Relaxed structures from a DFT study of these cases:
- tricarbonyl(2,3-dimethylbutadiene)ruthenium adsorbed on a full inhibitor layer of 3-hexyne (bound by hexyne → C6H9* + ½ H2; 2.7 per nm²) on bare Cu(111)
- the reaction Ru(dmbd)(CO)3 → Ru(dmbd)(CO)2* + CO* (Ru(dmbd)(CO)3 = tricarbonyl(2,3-dimethylbutadiene)ruthenium) at a full inhibitor layer of 3-hexyne (bound by hexyne → C6H9* + ½ H2; 2.7 per nm²) on bare Cu(111)
- tricarbonyl(2,3-dimethylbutadiene)ruthenium adsorbed on a full inhibitor layer of 3-hexyne (bound by hexyne → C6H9* + ½ H2; 2.7 per nm²), less one molecule per cell, on bare Cu(111)
- the reaction Ru(dmbd)(CO)3 → Ru(dmbd)(CO)2* + CO* (Ru(dmbd)(CO)3 = tricarbonyl(2,3-dimethylbutadiene)ruthenium) at a full inhibitor layer of 3-hexyne (bound by hexyne → C6H9* + ½ H2; 2.7 per nm²), less one molecule per cell, on bare Cu(111)
- the reaction Ru(dmbd)(CO)3 → Ru(CO)3* + dmbd* (Ru(dmbd)(CO)3 = tricarbonyl(2,3-dimethylbutadiene)ruthenium) at a full inhibitor layer of 3-hexyne (bound by hexyne → C6H9* + ½ H2; 2.7 per nm²), less one molecule per cell, on bare Cu(111)

They can include metastable forms and reference structures, such as a clean host or a free molecule. Learned potentials proposed many of the starting structures, and made any amorphous part.

A slab (C33Cu108H46O3Ru), relaxed in r2SCAN+rVV10 with the first 54 atoms held:
191
Lattice="13.0813 0 0 -6.5407 11.3288 0 0 0 27.5" pbc="T T F"
Cu 2.907 0 6
Cu 7.267 0 6
Cu 11.628 0 6
Cu 0.727 1.259 6
Cu 5.087 1.259 6
Cu 9.448 1.259 6
Cu -1.454 2.518 6
Cu 2.907 2.518 6
Cu 7.267 2.518 6
Cu 0.727 3.776 6
Cu 5.087 3.776 6
Cu 9.448 3.776 6
Cu -1.454 5.035 6
Cu 2.907 5.035 6
Cu 7.267 5.035 6
Cu -3.634 6.294 6
Cu 0.727 6.294 6
Cu 5.087 6.294 6
Cu -1.454 7.553 6
Cu 2.907 7.553 6
Cu 7.267 7.553 6
Cu -3.634 8.811 6
Cu 0.727 8.811 6
Cu 5.087 8.811 6
Cu -5.814 10.07 6
Cu -1.453 10.07 6
Cu 2.907 10.07 6
Cu 1.454 0 8.055
Cu 5.814 0 8.055
Cu 10.174 0 8.055
Cu -0.727 1.259 8.055
Cu 3.634 1.259 8.055
Cu 7.994 1.259 8.055
Cu 1.454 2.518 8.055
Cu 5.814 2.518 8.055
Cu 10.174 2.518 8.055
Cu -0.727 3.776 8.055
Cu 3.634 3.776 8.055
Cu 7.994 3.776 8.055
Cu -2.907 5.035 8.055
Cu 1.454 5.035 8.055
Cu 5.814 5.035 8.055
Cu -0.727 6.294 8.055
Cu 3.634 6.294 8.055
Cu 7.994 6.294 8.055
Cu -2.907 7.553 8.055
Cu 1.454 7.553 8.055
Cu 5.814 7.553 8.055
Cu -5.087 8.811 8.055
Cu -0.727 8.811 8.055
Cu 3.634 8.811 8.055
Cu -2.907 10.07 8.055
Cu 1.454 10.07 8.055
Cu 5.814 10.07 8.055
Cu 2.153 1.222 10.133
Cu 6.528 1.244 10.131
Cu 10.893 1.233 10.12
Cu 0 2.511 10.101
Cu 4.368 2.496 10.086
Cu 8.738 2.486 10.109
Cu 2.165 3.75 10.073
Cu -2.167 3.764 10.117
Cu 6.542 3.793 10.094
Cu -0.009 5.021 10.134
Cu 4.323 5.034 10.12
Cu 8.694 5.031 10.091
Cu -2.18 6.262 10.088
Cu 2.165 6.276 10.076
Cu 6.516 6.295 10.099
Cu 0.005 7.526 10.096
Cu 4.367 7.538 10.113
Cu 8.711 7.544 10.082
Cu -2.174 8.815 10.076
Cu 2.179 8.815 10.064
Cu 6.531 8.779 10.121
Cu -4.345 10.072 10.091
Cu -0.016 10.086 10.11
Cu -2.168 11.324 10.101
Cu 6.522 11.307 10.085
Cu 8.694 0.012 10.161
Cu 4.382 10.055 10.153
Cu 2.905 2.497 12.081
Cu -1.452 2.568 12.131
Cu 7.274 2.566 12.084
Cu 5.068 3.769 12.089
Cu 9.419 3.816 12.075
Cu -3.596 6.283 12.107
Cu -1.454 7.552 12.069
Cu 2.88 7.557 12.067
Cu -3.619 8.776 12.101
Cu 0.74 8.815 12.073
Cu -5.748 10.042 12.069
Cu 2.892 10.036 12.103
Cu 0.698 1.196 12.179
Cu 5.079 1.35 12.206
Cu 0.751 3.682 12.168
Cu 2.826 5.009 12.169
Cu -1.459 5.055 12.244
Cu 7.233 5.08 12.193
Cu 4.98 6.2 12.209
Cu 0.74 6.392 12.196
Cu 7.381 7.544 12.178
Cu 5.087 8.764 12.238
Cu -1.491 9.968 12.18
Cu 5.122 11.214 12.229
Cu -3.595 11.316 12.196
Cu 9.463 1.243 12.265
Cu 0.717 11.324 12.28
C 4.336 0.004 13.672
C 5.691 0.006 13.685
C -0.698 1.341 13.696
C 11.038 1.307 13.732
C 0.064 4.947 13.701
C 1.411 5.034 13.667
C 6.584 6.392 13.678
C 5.625 7.361 13.71
C -1.162 4.985 14.347
C 9.802 1.293 14.365
C 5.11 8.466 14.367
C 0.331 11.184 14.394
H 4.038 8.506 14.533
H 9.561 3.424 14.574
H -1.598 4.028 14.614
H 0.225 9.047 14.643
H 9.477 0.324 14.738
H 7.359 0.761 14.733
H 3.214 2.24 14.704
H -1.257 7.106 14.703
H 0.829 2.3 14.82
H 3.244 4.832 14.784
H 7.965 5.158 14.773
H 6.964 9.448 14.826
H 8.105 2.522 14.945
H 2.387 7.227 14.869
H -3.934 11.1 14.938
C 3.633 0.14 15.015
C 0.126 1.475 14.972
C 9.196 2.5 15.029
H 5.683 4.12 15.005
C 2.197 5.082 14.97
C 7.079 5.766 14.974
H 0.751 0.581 15.056
H -2.742 6.238 15.105
C -1.652 6.177 15.123
C 0.675 9.917 15.128
C 5.953 9.352 15.235
H 1.755 9.75 15.168
H 5.52 10.35 15.304
C 3.649 1.594 15.475
H 4.675 1.932 15.643
C 2.1 6.467 15.601
H 7.4 6.582 15.636
H 1.798 4.325 15.658
C 6.023 4.919 15.672
H -2.392 10.837 15.748
H 5.157 5.526 15.947
H 1.077 6.686 15.914
H 9.449 2.518 16.096
H -4.437 8.609 16.058
H -1.212 2.627 16.245
H -1.336 6.105 16.174
H 6.022 8.941 16.25
H 0.308 9.963 16.163
C -0.65 1.692 16.265
H 3.082 1.736 16.398
H -2.698 8.249 16.417
H 11.722 0.884 16.458
H 2.758 6.553 16.469
H 6.426 4.465 16.581
C -3.665 8.53 16.815
H 0.042 1.74 17.11
H -5.574 10.338 17.253
O 9.762 4.592 17.587
H 2.24 0.152 17.657
H -1.44 7.925 17.886
C -3.747 9.443 17.921
C 9.481 5.632 17.981
C -4.769 10.539 17.959
O 6.031 7.269 18.289
C 7.169 7.302 18.431
Ru -4.017 7.368 18.658
C -1.94 8.095 18.833
H -5.202 10.686 18.947
C -2.831 9.213 18.988
H -1.347 7.828 19.7
H -2.18 10.925 20.073
C -2.814 10.048 20.233
C 8.951 6.92 20.512
H -3.803 10.401 20.521
H -2.39 9.487 21.066
O 8.917 6.679 21.632

A slab (C33Cu108H46O3Ru), relaxed in r2SCAN+rVV10 with the first 54 atoms held:
191
Lattice="13.0813 0 0 -6.5407 11.3288 0 0 0 27.5" pbc="T T F"
Cu 2.907 0 6
Cu 7.267 0 6
Cu 11.628 0 6
Cu 0.727 1.259 6
Cu 5.087 1.259 6
Cu 9.448 1.259 6
Cu -1.454 2.518 6
Cu 2.907 2.518 6
Cu 7.267 2.518 6
Cu 0.727 3.776 6
Cu 5.087 3.776 6
Cu 9.448 3.776 6
Cu -1.454 5.035 6
Cu 2.907 5.035 6
Cu 7.267 5.035 6
Cu -3.634 6.294 6
Cu 0.727 6.294 6
Cu 5.087 6.294 6
Cu -1.454 7.553 6
Cu 2.907 7.553 6
Cu 7.267 7.553 6
Cu -3.634 8.811 6
Cu 0.727 8.811 6
Cu 5.087 8.811 6
Cu -5.814 10.07 6
Cu -1.453 10.07 6
Cu 2.907 10.07 6
Cu 1.454 0 8.055
Cu 5.814 0 8.055
Cu 10.174 0 8.055
Cu -0.727 1.259 8.055
Cu 3.634 1.259 8.055
Cu 7.994 1.259 8.055
Cu 1.454 2.518 8.055
Cu 5.814 2.518 8.055
Cu 10.174 2.518 8.055
Cu -0.727 3.776 8.055
Cu 3.634 3.776 8.055
Cu 7.994 3.776 8.055
Cu -2.907 5.035 8.055
Cu 1.454 5.035 8.055
Cu 5.814 5.035 8.055
Cu -0.727 6.294 8.055
Cu 3.634 6.294 8.055
Cu 7.994 6.294 8.055
Cu -2.907 7.553 8.055
Cu 1.454 7.553 8.055
Cu 5.814 7.553 8.055
Cu -5.087 8.811 8.055
Cu -0.727 8.811 8.055
Cu 3.634 8.811 8.055
Cu -2.907 10.07 8.055
Cu 1.454 10.07 8.055
Cu 5.814 10.07 8.055
Cu 2.154 1.221 10.134
Cu 6.528 1.244 10.132
Cu 10.896 1.235 10.121
Cu 0.002 2.514 10.109
Cu 4.367 2.494 10.085
Cu 8.738 2.487 10.108
Cu 2.165 3.749 10.073
Cu -2.165 3.763 10.119
Cu 6.542 3.793 10.095
Cu -0.008 5.021 10.135
Cu 4.324 5.032 10.114
Cu 8.695 5.031 10.091
Cu -2.179 6.261 10.088
Cu 2.165 6.276 10.07
Cu 6.519 6.295 10.098
Cu 0.004 7.526 10.094
Cu 4.369 7.537 10.107
Cu 8.71 7.543 10.085
Cu -2.176 8.814 10.077
Cu 2.179 8.819 10.06
Cu 6.53 8.778 10.129
Cu -4.346 10.071 10.093
Cu -0.016 10.087 10.109
Cu -2.169 11.323 10.102
Cu 6.524 11.309 10.087
Cu 8.694 0.014 10.16
Cu 4.383 10.056 10.153
Cu 2.905 2.496 12.08
Cu -1.447 2.571 12.138
Cu 7.274 2.567 12.085
Cu 5.068 3.763 12.088
Cu 9.422 3.816 12.076
Cu -3.596 6.282 12.106
Cu -1.455 7.549 12.067
Cu 2.878 7.56 12.05
Cu -3.623 8.774 12.103
Cu 0.739 8.814 12.068
Cu -5.751 10.041 12.075
Cu 2.892 10.038 12.1
Cu 0.701 1.204 12.186
Cu 5.077 1.345 12.209
Cu 0.756 3.7 12.182
Cu 2.828 5.011 12.153
Cu -1.453 5.052 12.248
Cu 7.237 5.08 12.193
Cu 4.986 6.192 12.191
Cu 0.742 6.39 12.189
Cu 7.376 7.542 12.191
Cu 5.076 8.76 12.243
Cu -1.49 9.964 12.18
Cu 5.124 11.213 12.227
Cu -3.595 11.314 12.2
Cu 9.465 1.245 12.262
Cu 0.719 11.325 12.282
C -0.701 1.328 13.7
C 11.034 1.311 13.729
C 0.099 4.973 13.749
C 1.436 5.087 13.695
C 6.56 6.404 13.686
C 5.576 7.343 13.723
C -2.199 11.325 13.675
C -0.844 11.307 13.684
C -1.152 4.998 14.345
C 9.797 1.297 14.36
C 4.981 8.412 14.368
C 0.341 11.173 14.393
H 3.899 8.391 14.489
H 9.565 3.428 14.573
H -1.567 4.033 14.622
H 0.264 9.033 14.632
H 9.472 0.329 14.735
H 3.179 2.202 14.699
H -1.291 7.12 14.675
H 7.339 0.757 14.755
H 0.843 2.241 14.842
H 7.919 5.128 14.762
H 8.1 2.531 14.925
H 3.043 4.359 14.896
C 2.302 5.162 14.944
H 2.889 6.085 14.873
H 6.758 9.485 14.906
C 3.646 0.123 15.023
C 0.114 1.437 14.985
C 9.19 2.504 15.022
H 5.617 4.122 14.969
C 7.04 5.745 14.972
H -2.778 6.234 15.031
H -3.915 11.065 14.954
H 0.71 0.524 15.075
C -1.688 6.189 15.09
H 1.798 9.75 15.129
C 0.715 9.906 15.112
C 5.74 9.334 15.277
H 5.255 10.309 15.333
C 3.641 1.579 15.472
H 4.662 1.94 15.617
H 7.373 6.544 15.648
C 5.97 4.902 15.653
H -2.363 10.832 15.755
H 5.114 5.514 15.941
H -4.643 8.58 16.019
H 9.432 2.518 16.091
H -1.22 2.619 16.236
H -1.409 6.13 16.15
H -2.872 8.276 16.237
H 0.369 9.944 16.154
C -0.671 1.676 16.269
H 0.934 4.218 16.348
C 1.552 5.117 16.268
H 5.793 8.92 16.292
H 3.088 1.721 16.404
H 0.896 5.982 16.377
H 11.688 0.881 16.462
H 6.368 4.423 16.552
C -3.811 8.534 16.712
H 0.013 1.723 17.121
H 2.258 5.12 17.102
H -5.744 10.28 17.297
H 2.068 0.146 17.506
O 9.754 4.604 17.565
H -1.496 8.007 17.611
C -3.829 9.468 17.804
C 9.492 5.654 17.945
C -4.875 10.537 17.901
O 6.048 7.246 18.395
C 7.19 7.298 18.49
Ru -3.988 7.405 18.597
C -1.921 8.183 18.592
C -2.824 9.283 18.798
H -5.205 10.721 18.923
H -1.253 7.949 19.414
H -2.135 11.035 19.791
C -2.728 10.144 20.021
H -3.698 10.477 20.386
C -3.962 7.009 20.467
H -2.219 9.613 20.825
O -3.911 6.8 21.593

A slab (C33Cu108H46O3Ru), relaxed in r2SCAN+rVV10 with the first 54 atoms held:
191
Lattice="13.0813 0 0 -6.5407 11.3288 0 0 0 27.5" pbc="T T F"
Cu 2.907 0 6
Cu 7.267 0 6
Cu 11.628 0 6
Cu 0.727 1.259 6
Cu 5.087 1.259 6
Cu 9.448 1.259 6
Cu -1.454 2.518 6
Cu 2.907 2.518 6
Cu 7.267 2.518 6
Cu 0.727 3.776 6
Cu 5.087 3.776 6
Cu 9.448 3.776 6
Cu -1.454 5.035 6
Cu 2.907 5.035 6
Cu 7.267 5.035 6
Cu -3.634 6.294 6
Cu 0.727 6.294 6
Cu 5.087 6.294 6
Cu -1.454 7.553 6
Cu 2.907 7.553 6
Cu 7.267 7.553 6
Cu -3.634 8.811 6
Cu 0.727 8.811 6
Cu 5.087 8.811 6
Cu -5.814 10.07 6
Cu -1.453 10.07 6
Cu 2.907 10.07 6
Cu 1.454 0 8.055
Cu 5.814 0 8.055
Cu 10.174 0 8.055
Cu -0.727 1.259 8.055
Cu 3.634 1.259 8.055
Cu 7.994 1.259 8.055
Cu 1.454 2.518 8.055
Cu 5.814 2.518 8.055
Cu 10.174 2.518 8.055
Cu -0.727 3.776 8.055
Cu 3.634 3.776 8.055
Cu 7.994 3.776 8.055
Cu -2.907 5.035 8.055
Cu 1.454 5.035 8.055
Cu 5.814 5.035 8.055
Cu -0.727 6.294 8.055
Cu 3.634 6.294 8.055
Cu 7.994 6.294 8.055
Cu -2.907 7.553 8.055
Cu 1.454 7.553 8.055
Cu 5.814 7.553 8.055
Cu -5.087 8.811 8.055
Cu -0.727 8.811 8.055
Cu 3.634 8.811 8.055
Cu -2.907 10.07 8.055
Cu 1.454 10.07 8.055
Cu 5.814 10.07 8.055
Cu 2.153 1.218 10.131
Cu 6.525 1.245 10.126
Cu 10.893 1.236 10.121
Cu 0.003 2.516 10.102
Cu 4.364 2.489 10.08
Cu 8.734 2.488 10.105
Cu -2.167 3.765 10.112
Cu 2.166 3.75 10.072
Cu 6.538 3.789 10.095
Cu -0.007 5.023 10.135
Cu 4.326 5.031 10.112
Cu 8.689 5.028 10.087
Cu -2.18 6.264 10.09
Cu 2.165 6.276 10.068
Cu 6.518 6.292 10.095
Cu 0.006 7.527 10.089
Cu 4.372 7.537 10.105
Cu 8.71 7.546 10.094
Cu -2.191 8.814 10.109
Cu 2.181 8.819 10.055
Cu 6.537 8.779 10.134
Cu -4.335 10.063 10.12
Cu -0.011 10.09 10.107
Cu 4.39 10.055 10.149
Cu -2.167 11.315 10.107
Cu 6.522 11.31 10.082
Cu 8.697 0.017 10.162
Cu 2.878 7.559 12.042
Cu 2.901 2.501 12.079
Cu -1.446 2.569 12.124
Cu 7.268 2.566 12.087
Cu 5.062 3.755 12.087
Cu 9.421 3.808 12.07
Cu 2.824 5.016 12.149
Cu -3.595 6.247 12.092
Cu -1.433 7.532 12.068
Cu 0.744 8.815 12.057
Cu 2.905 10.04 12.082
Cu -5.768 10.059 12.075
Cu 2.973 0.011 12.211
Cu 0.699 1.204 12.177
Cu 5.066 1.341 12.189
Cu 0.759 3.698 12.174
Cu -1.447 5.041 12.248
Cu 7.229 5.075 12.194
Cu 4.979 6.186 12.187
Cu 0.744 6.387 12.194
Cu 7.342 7.523 12.185
Cu -3.62 8.771 12.173
Cu -1.449 9.966 12.203
Cu 5.116 11.219 12.232
Cu 7.26 0.029 12.27
Cu 9.456 1.254 12.277
Cu 5.071 8.762 12.253
C 4.425 0.046 13.703
C -0.72 1.31 13.69
C 11.016 1.377 13.73
C 1.43 5.091 13.695
C 6.522 6.388 13.698
C 5.551 7.336 13.732
C -0.783 11.132 13.74
C 0.098 4.939 13.756
C -3.877 8.509 13.95
C -1.15 4.887 14.348
C 9.789 1.404 14.381
C 4.925 8.389 14.373
C 0.413 11.188 14.427
H 9.502 3.542 14.459
H 3.842 8.332 14.477
H 3.225 2.267 14.615
H -1.523 3.891 14.561
H 0.685 9.059 14.636
H 2.201 9.955 14.561
H 9.467 0.464 14.817
H 0.878 2.15 14.816
H 5.711 4.001 14.843
H 3.141 4.467 14.808
H 7.933 5.202 14.803
H -1.405 6.978 14.811
H 7.196 0.812 14.891
C 2.303 5.157 14.94
H 2.759 6.154 14.949
C 1.17 9.993 14.933
H -3.885 11.136 14.927
C 3.67 0.205 15.006
H 0.659 0.441 15.045
C 0.11 1.384 14.966
H 8.101 2.618 14.987
C 9.194 2.641 14.997
C 6.994 5.731 14.988
H 6.678 9.45 15.02
H -2.843 5.985 15.089
O -3.983 8.383 15.091
C -1.754 6.001 15.153
C 5.634 9.323 15.309
H 5.157 10.305 15.31
C 3.648 1.666 15.427
H 4.659 2.029 15.619
C 5.972 4.768 15.58
H 7.214 6.53 15.708
H -2.35 10.892 15.777
H 5.057 5.295 15.855
H 9.51 2.738 16.045
H 1.22 10.027 16.026
H -1.159 2.622 16.226
H -1.478 5.898 16.21
C -0.65 1.657 16.258
H 3.05 1.817 16.326
H 1.099 3.917 16.255
C 1.592 4.892 16.259
H 5.607 8.937 16.336
H 11.682 0.891 16.461
H 6.369 4.273 16.469
H 0.837 5.653 16.461
H 0.043 1.681 17.103
H 2.311 4.903 17.081
O -0.22 8.058 17.111
H -5.291 10.985 17.056
C -0.842 9.022 17.246
H -5.166 9.233 17.243
C 6.05 0.45 17.705
O 6.919 1.207 17.778
C -5.17 10.178 17.78
Ru -1.872 10.495 17.758
H -4.046 7.661 17.951
H 2.584 1.184 18.304
H 7.029 10.197 18.429
C -3.935 10.389 18.6
C 3.125 0.38 18.792
H -2.659 7.222 18.947
C -3.544 7.858 18.898
C -3.156 9.298 19.067
H 3.56 0.664 19.743
H -4.214 7.547 19.705
C -1.905 9.679 19.703
H -1.219 8.87 19.931
H -1.9 10.463 20.453

A slab (C33Cu108H46O3Ru), relaxed in r2SCAN+rVV10 with the first 54 atoms held:
191
Lattice="13.0813 0 0 -6.5407 11.3288 0 0 0 27.5" pbc="T T F"
Cu 2.907 0 6
Cu 7.267 0 6
Cu 11.628 0 6
Cu 0.727 1.259 6
Cu 5.087 1.259 6
Cu 9.448 1.259 6
Cu -1.454 2.518 6
Cu 2.907 2.518 6
Cu 7.267 2.518 6
Cu 0.727 3.776 6
Cu 5.087 3.776 6
Cu 9.448 3.776 6
Cu -1.454 5.035 6
Cu 2.907 5.035 6
Cu 7.267 5.035 6
Cu -3.634 6.294 6
Cu 0.727 6.294 6
Cu 5.087 6.294 6
Cu -1.454 7.553 6
Cu 2.907 7.553 6
Cu 7.267 7.553 6
Cu -3.634 8.811 6
Cu 0.727 8.811 6
Cu 5.087 8.811 6
Cu -5.814 10.07 6
Cu -1.453 10.07 6
Cu 2.907 10.07 6
Cu 1.454 0 8.055
Cu 5.814 0 8.055
Cu 10.174 0 8.055
Cu -0.727 1.259 8.055
Cu 3.634 1.259 8.055
Cu 7.994 1.259 8.055
Cu 1.454 2.518 8.055
Cu 5.814 2.518 8.055
Cu 10.174 2.518 8.055
Cu -0.727 3.776 8.055
Cu 3.634 3.776 8.055
Cu 7.994 3.776 8.055
Cu -2.907 5.035 8.055
Cu 1.454 5.035 8.055
Cu 5.814 5.035 8.055
Cu -0.727 6.294 8.055
Cu 3.634 6.294 8.055
Cu 7.994 6.294 8.055
Cu -2.907 7.553 8.055
Cu 1.454 7.553 8.055
Cu 5.814 7.553 8.055
Cu -5.087 8.811 8.055
Cu -0.727 8.811 8.055
Cu 3.634 8.811 8.055
Cu -2.907 10.07 8.055
Cu 1.454 10.07 8.055
Cu 5.814 10.07 8.055
Cu 2.152 1.225 10.126
Cu 6.528 1.24 10.137
Cu 10.893 1.235 10.121
Cu 0.001 2.519 10.102
Cu 4.367 2.492 10.08
Cu 8.736 2.485 10.109
Cu -2.168 3.765 10.116
Cu 2.165 3.753 10.072
Cu 6.539 3.785 10.096
Cu -0.009 5.025 10.135
Cu 4.327 5.032 10.115
Cu 8.69 5.026 10.087
Cu -2.181 6.264 10.089
Cu 2.167 6.278 10.067
Cu 6.518 6.292 10.096
Cu 0.006 7.528 10.086
Cu 4.372 7.537 10.108
Cu 8.708 7.544 10.094
Cu -2.195 8.812 10.102
Cu 2.183 8.82 10.056
Cu 6.536 8.777 10.134
Cu -4.336 10.063 10.116
Cu -0.012 10.09 10.105
Cu -2.168 11.32 10.098
Cu 6.523 11.311 10.08
Cu 8.697 0.014 10.165
Cu 4.39 10.054 10.153
Cu 2.881 7.563 12.046
Cu 2.907 2.508 12.081
Cu -1.447 2.565 12.13
Cu 7.272 2.563 12.094
Cu 5.064 3.76 12.09
Cu 9.419 3.804 12.076
Cu 2.826 5.019 12.15
Cu -3.593 6.246 12.095
Cu -1.434 7.536 12.063
Cu 0.744 8.813 12.051
Cu 2.904 10.037 12.093
Cu -5.769 10.059 12.07
Cu 2.963 0.02 12.191
Cu 0.7 1.209 12.171
Cu 5.075 1.345 12.199
Cu 0.758 3.7 12.172
Cu -1.45 5.045 12.25
Cu 7.231 5.074 12.187
Cu 4.981 6.194 12.193
Cu 0.747 6.387 12.186
Cu 7.342 7.525 12.19
Cu -3.623 8.771 12.171
Cu -1.466 9.975 12.175
Cu 5.12 11.219 12.23
Cu 7.269 0.01 12.301
Cu 9.461 1.243 12.278
Cu 5.074 8.763 12.259
C 4.388 0.054 13.679
C -0.701 1.324 13.693
C 11.035 1.328 13.741
C 0.102 4.913 13.747
C 1.43 5.106 13.696
C 6.518 6.364 13.692
C 5.587 7.347 13.745
C -0.823 11.147 13.72
C -3.915 8.487 13.94
C -1.149 4.885 14.341
H 0.593 8.919 14.329
C 9.806 1.324 14.386
C 4.973 8.406 14.386
C 0.374 11.074 14.419
H 9.488 3.453 14.498
H -1.551 3.897 14.54
H 3.893 8.341 14.514
H 9.484 0.365 14.786
H 0.914 2.168 14.8
H 3.374 2.31 14.8
H 7.882 5.086 14.754
H -3.971 11.243 14.825
H 7.242 0.64 14.942
H 5.594 4.02 14.854
H 3.06 4.395 14.873
C 2.301 5.178 14.941
H 2.866 6.117 14.888
H -1.309 6.968 14.88
H 6.709 9.544 14.948
C 0.938 9.781 14.917
H 2.027 9.759 14.94
C 3.619 0.175 14.984
C 0.141 1.409 14.962
H 8.105 2.502 15.021
C 9.198 2.541 15.029
C 6.983 5.671 14.967
H 0.68 0.463 15.051
O -4.04 8.349 15.078
H -2.782 6.028 15.159
C -1.692 5.993 15.195
C 5.694 9.356 15.299
H 5.167 10.311 15.353
C 3.724 1.587 15.544
C 5.917 4.773 15.581
H 7.27 6.452 15.682
H -2.521 10.785 15.705
H 4.76 1.837 15.784
H 5.044 5.357 15.881
H 0.521 9.558 15.954
H 9.524 2.623 16.073
H -1.109 2.658 16.236
H -1.399 5.829 16.24
C -0.609 1.688 16.257
H 0.944 4.189 16.322
C 1.559 5.09 16.267
H 5.751 8.945 16.314
H 3.12 1.697 16.449
H 0.907 5.956 16.405
H 11.714 0.932 16.46
H 6.307 4.259 16.463
H -1.78 9.052 16.536
H 0.089 1.693 17.098
H 2.271 5.075 17.094
O 3.595 7.549 17.368
C 2.763 8.345 17.457
H -1.005 11.252 17.543
H -1.799 7.613 17.552
C -1.811 8.7 17.568
Ru 1.407 9.629 17.708
C 2.488 11.168 17.722
O 9.65 0.784 17.951
H -2.774 9.021 17.976
C -0.424 10.702 18.279
C -0.701 9.296 18.381
H -0.352 6.519 18.468
C 0.19 8.51 19.157
H -0.19 11.277 19.168
C 0.076 7.024 19.333
H 1.059 6.593 19.52
C 1.278 9.251 19.773
H -0.552 6.795 20.2
H 2.058 8.655 20.235
H 1.058 10.161 20.324
